Relaxed structures from a DFT study of gaseous Ru(EtCp); name: (ethylcyclopentadienyl)ruthenium

They can include metastable forms and fragments. An ion may have rearranged or come apart. Learned potentials proposed many of the starting structures.

The neutral form of Ru(EtCp) (7 C, 9 H and 1 Ru atoms, doublet), relaxed in ωB97X-D3(BJ):
17
pbc="F F F"
Ru 1.125 -1.911 0.657
C -0.128 -0.308 1.404
C 0.011 -0.289 -0.038
C -1.126 -0.335 -1.021
C -1.711 1.054 -1.297
C 1.395 -0.021 -0.371
C 2.127 -0.047 0.85
C 1.186 -0.223 1.947
H -1.063 -0.389 1.957
H -0.77 -0.786 -1.962
H -1.913 -1.001 -0.629
H -0.942 1.728 -1.708
H -2.09 1.511 -0.369
H -2.542 1.004 -2.018
H 1.792 0.149 -1.371
H 3.202 0.096 0.961
H 1.448 -0.232 3.006

The cation of Ru(EtCp) (7 C, 9 H and 1 Ru atoms, charge +1, singlet), relaxed in ωB97X-D3(BJ):
17
pbc="F F F"
Ru -0.229 -1.48 -0.999
C 1.144 0.081 -1.194
C 0.272 0.333 -0.076
C 0.681 0.45 1.363
C -0.229 -0.328 2.314
C -1.072 0.384 -0.594
C -1.023 0.169 -2.011
C 0.349 -0.021 -2.383
H 2.226 -0.043 -1.135
H 1.724 0.11 1.46
H 0.681 1.522 1.626
H -0.243 -1.405 2.067
H -1.265 0.042 2.291
H 0.128 -0.239 3.349
H -1.978 0.53 -0.006
H -1.882 0.127 -2.683
H 0.718 -0.231 -3.388

The anion of Ru(EtCp) (7 C, 9 H and 1 Ru atoms, charge -1, triplet), relaxed in ωB97X-D3(BJ):
17
pbc="F F F"
Ru 0.09 -1.455 -1.277
C 0.417 -0.886 0.81
C 0.226 0.251 -0.06
C -0.828 1.319 0.078
C -2.159 0.807 0.627
C 1.328 0.309 -1.001
C 2.109 -0.866 -0.812
C 1.528 -1.617 0.285
H -0.193 -1.16 1.669
H -0.989 1.769 -0.917
H -0.445 2.13 0.728
H -2.533 -0.019 0.001
H -2.047 0.421 1.653
H -2.918 1.608 0.65
H 1.499 1.098 -1.734
H 2.996 -1.152 -1.379
H 1.917 -2.558 0.678
